Relaxed structures: R-3m Ba3As2O8(0001) on R-3m Bi2Te3(0001)

4 cells of Ba3As2O8(0001) on 7 of Bi2Te3(0001), with [11-20] along [41-50]; the film is strained by +1.0% and +1.0% in the plane and −0.4% along its normal. The learned potential PET-MAD placed the film on the substrate, for up to three pairs of terminations. DFT then relaxed up to 6 Å on each side of the interface, with the rest of the substrate held and the rest of the film rigid, and the same atoms of each slab alone.

The strained slab of R-3m Ba3As2O8(0001) alone (24 As, 36 Ba and 96 O atoms), relaxed in r2SCAN+rVV10:
156
Lattice="-2.1966 11.4138 0 -8.7864 -7.6092 0 0 0 33.6" pbc="T T F"
Ba -7.149 -3.043 7.229
Ba -2.755 0.76 7.229
Ba -8.246 2.663 7.229
Ba -3.853 6.468 7.229
O -9.24 -4.975 7.634
O -4.85 -1.172 7.636
O -7.774 -0.26 7.641
O -10.342 0.73 7.636
O -5.522 1.816 7.625
O -3.379 3.543 7.643
O -5.946 4.536 7.635
O -8.87 5.443 7.643
O -1.128 5.62 7.625
O -6.62 7.522 7.624
O -4.479 9.252 7.642
O -2.229 11.328 7.625
As -8.247 -6.216 8.223
As -3.855 -2.411 8.223
As -9.346 -0.509 8.223
As -4.952 3.296 8.223
O -7.156 -3.054 9.661
Ba -6.044 0.135 9.719
O -2.763 0.75 9.661
O -8.255 2.651 9.661
Ba -1.648 3.938 9.719
Ba -7.14 5.842 9.719
O -3.862 6.457 9.661
Ba -2.749 9.646 9.719
O -8.26 -6.227 9.916
O -3.866 -2.425 9.916
O -9.356 -0.522 9.915
O -4.965 3.284 9.916
As -7.149 -3.045 11.352
As -2.756 0.759 11.352
As -8.248 2.661 11.352
As -3.854 6.466 11.352
O -6.106 -4.265 11.899
O -8.725 -3.336 11.902
O -6.613 -1.531 11.892
O -1.714 -0.46 11.899
O -4.333 0.469 11.902
O -7.205 1.442 11.899
O -2.22 2.273 11.893
O -9.824 2.371 11.902
O -7.711 4.176 11.892
O -2.811 5.247 11.898
O -5.43 6.175 11.902
O -3.318 7.98 11.892
Ba -8.246 -6.214 12.463
Ba -3.853 -2.41 12.463
Ba -9.345 -0.507 12.463
Ba -4.952 3.297 12.463
Ba -6.05 0.124 14.097
Ba -1.657 3.929 14.097
Ba -7.148 5.831 14.097
Ba -2.755 9.636 14.097
O -7.733 -4.544 14.667
O -5.561 -2.8 14.666
O -8.156 -1.791 14.668
O -3.34 -0.739 14.667
O -1.167 1.004 14.666
O -8.831 1.163 14.667
O -3.763 2.014 14.668
O -6.659 2.907 14.666
O -9.254 3.916 14.668
O -4.438 4.968 14.667
O -2.266 6.711 14.666
O -4.861 7.72 14.668
As -7.149 -3.046 15.241
As -2.756 0.759 15.241
As -8.248 2.661 15.241
As -3.854 6.466 15.241
O -6.049 0.125 16.662
O -1.656 3.93 16.662
O -7.148 5.832 16.662
O -2.755 9.637 16.662
Ba -8.25 -6.215 16.799
Ba -3.856 -2.41 16.799
Ba -9.348 -0.508 16.799
Ba -4.955 3.297 16.799
O -7.147 -3.047 16.936
O -2.754 0.758 16.936
O -8.246 2.66 16.936
O -3.853 6.465 16.936
As -6.05 0.126 18.357
As -1.657 3.931 18.357
As -7.149 5.833 18.357
As -2.755 9.637 18.357
O -5.047 -1.13 18.932
O -7.64 -0.119 18.93
O -5.466 1.623 18.931
O -0.654 2.674 18.932
O -3.247 3.686 18.93
O -6.145 4.577 18.932
O -1.073 5.428 18.931
O -8.738 5.588 18.93
O -6.564 7.33 18.931
O -1.752 8.381 18.932
O -4.345 9.393 18.93
O -2.171 11.135 18.931
Ba -7.148 -3.044 19.502
Ba -2.755 0.761 19.502
Ba -8.247 2.663 19.502
Ba -3.853 6.468 19.502
Ba -8.246 -6.217 21.136
Ba -3.853 -2.412 21.136
Ba -9.345 -0.51 21.136
Ba -4.952 3.295 21.136
O -5.959 -4.328 21.707
O -8.855 -3.435 21.705
O -6.635 -1.373 21.706
O -1.566 -0.523 21.707
O -4.462 0.37 21.705
O -7.057 1.379 21.707
O -9.954 2.272 21.705
O -2.241 2.431 21.706
O -7.733 4.334 21.706
O -2.664 5.184 21.707
O -5.561 6.077 21.705
O -3.34 8.138 21.706
As -6.051 0.125 22.253
As -1.658 3.929 22.253
As -7.15 5.832 22.253
As -2.756 9.636 22.253
O -8.236 -6.225 23.668
O -3.843 -2.421 23.668
O -9.334 -0.518 23.668
O -4.941 3.286 23.668
Ba -7.156 -3.041 23.889
O -6.048 0.12 23.945
Ba -2.763 0.764 23.889
Ba -8.255 2.666 23.889
O -1.654 3.925 23.945
O -7.146 5.827 23.945
Ba -3.861 6.471 23.889
O -2.753 9.632 23.945
As -8.247 -6.217 25.363
As -3.853 -2.413 25.363
As -9.345 -0.51 25.363
As -4.952 3.294 25.363
O -7.674 -4.732 25.947
O -5.428 -2.651 25.946
O -3.28 -0.928 25.947
O -8.772 0.975 25.947
O -1.035 1.153 25.946
O -6.526 3.056 25.946
O -4.379 4.779 25.947
O -2.133 6.86 25.946
O -8.354 -1.75 25.961
O -3.961 2.054 25.961
O -9.453 3.957 25.961
O -5.059 7.761 25.961
Ba -6.051 0.123 26.382
Ba -1.658 3.928 26.382
Ba -7.149 5.83 26.382
Ba -2.756 9.635 26.382
